Relaxed structures from a DFT study of these cases:
- solid Ga(C9H19N2)2Cl (C9H19N2 has SMILES CCC(=NC(C)C)[N-]C(C)C); molecular crystal, 2 formula units per primitive cell, hypothetical packing copied from the Al analogue
- gaseous Ga(C9H19N2)2Cl (C9H19N2 has SMILES CCC(=NC(C)C)[N-]C(C)C); 2 formula units per primitive cell, hypothetical packing copied from the Al analogue

They can include metastable forms, forms that only their symmetry keeps from distorting, and reference structures, such as a clean host or a free molecule. Many lattices were held, and may come from another functional.

The crystal (Ga(C9H19N2)2Cl), relaxed in rev-vdW-DF2 with the lattice free:
{"group": "C2/c", "cell": {"a": 18.695, "b": 8.04, "c": 14.986, "beta": 103.73}, "sites": [["C", "8f", 0.0234, 0.21, 0.5871], ["C", "8f", 0.0574, 0.3052, 0.519], ["C", "8f", 0.0814, 0.1115, 0.6565], ["C", "8f", 0.0895, 0.3384, 0.8827], ["C", "8f", 0.1409, 0.2541, 0.9623], ["C", "8f", 0.1614, 0.0808, 0.9329], ["C", "8f", 0.1841, 0.4938, 0.8258], ["C", "8f", 0.1944, 0.4667, 0.2297], ["C", "8f", 0.1974, 0.3488, 0.3852], ["Cl", "4e", 0, 0.262, 0.25], ["Ga", "4e", 0, 0.4578, 0.75], ["H", "8f", 0.015, 0.3672, 0.4659], ["H", "8f", 0.0162, 0.1189, 0.9523], ["H", "8f", 0.0558, 0.0369, 0.7021], ["H", "8f", 0.0881, 0.2204, 0.4841], ["H", "8f", 0.0956, 0.4014, 0.5552], ["H", "8f", 0.1112, 0.026, 0.6205], ["H", "8f", 0.1118, 0.0079, 0.9022], ["H", "8f", 0.1143, 0.2441, 0.0204], ["H", "8f", 0.1214, 0.1967, 0.6993], ["H", "8f", 0.152, 0.3769, 0.1954], ["H", "8f", 0.1573, 0.2527, 0.3537], ["H", "8f", 0.19, 0.4209, 0.6869], ["H", "8f", 0.1905, 0.3728, 0.455], ["H", "8f", 0.1907, 0.3304, 0.9862], ["H", "8f", 0.1937, 0.0106, 0.9918], ["H", "8f", 0.1941, 0.0904, 0.8809], ["H", "8f", 0.2256, 0.3985, 0.8569], ["H", "8f", 0.2465, 0.1997, 0.6093], ["H", "8f", 0.249, 0.411, 0.2348], ["N", "8f", 0.016, 0.3228, 0.8648], ["N", "8f", 0.1104, 0.4272, 0.8185]]}

A free molecule (18 C, 1 Cl, 1 Ga, 38 H and 4 N atoms), relaxed in rev-vdW-DF2:
62
pbc="F F F"
H 4.257 2.977 0.878
H 2.663 2.514 1.526
H 2.804 3.085 -0.15
H -4.462 0.649 2.727
H -2.882 1.384 2.348
H -2.962 -0.294 2.924
H 3.904 -0.554 -2.443
H 3.671 0.104 -4.086
H 2.511 -1.086 -3.414
H 0.676 2.233 -3.253
H 0.533 0.543 -3.819
H 1.72 1.644 -4.572
H 1.586 -2.664 2.063
H 3.25 -2.089 1.82
H 2.518 -2.034 3.451
H -0.292 -0.865 2.614
H 0.187 0.847 2.707
H 0.723 -0.294 3.974
H -3.723 -2.662 -0.754
H -3.436 -4.287 -0.072
H -2.25 -3.555 -1.199
H -0.617 -3.276 2.216
H -0.347 -3.841 0.541
H -1.551 -4.655 1.579
H -3.224 1.624 -2.282
H -1.546 1.958 -2.765
H -2.589 3.294 -2.198
H -0.386 2.695 0.814
H -0.928 3.926 -0.364
H 0.193 2.622 -0.867
H 4.189 1.052 -0.733
H 4.056 0.466 0.927
H -4.194 -0.964 0.82
H -4.121 0.698 0.23
H 2.947 1.784 -2.392
H 2.56 0.231 2.371
H -2.904 -2.547 1.634
H -2.698 2.223 0.069
Cl 0.127 -2.259 -2.245
N 1.619 0.507 -1.374
N 1.506 -0.352 0.656
N -1.565 -1.461 0.425
N -1.518 0.569 -0.441
C 3.303 2.49 0.63
C -3.469 0.453 2.296
C 3.148 -0.222 -3.173
C 1.241 1.364 -3.622
C 2.318 -1.905 2.375
C 0.525 -0.184 2.897
C -2.947 -3.347 -0.374
C -1.11 -3.68 1.32
C -2.336 2.232 -2.05
C -0.676 2.861 -0.236
C 3.535 1.048 0.151
C -3.591 -0.044 0.846
C 2.288 0.916 -2.604
C 1.782 -0.499 2.08
C -2.186 -2.725 0.806
C -1.865 1.973 -0.615
C 2.23 0.382 -0.201
C -2.233 -0.325 0.257
Ga 0.038 -0.681 -0.677
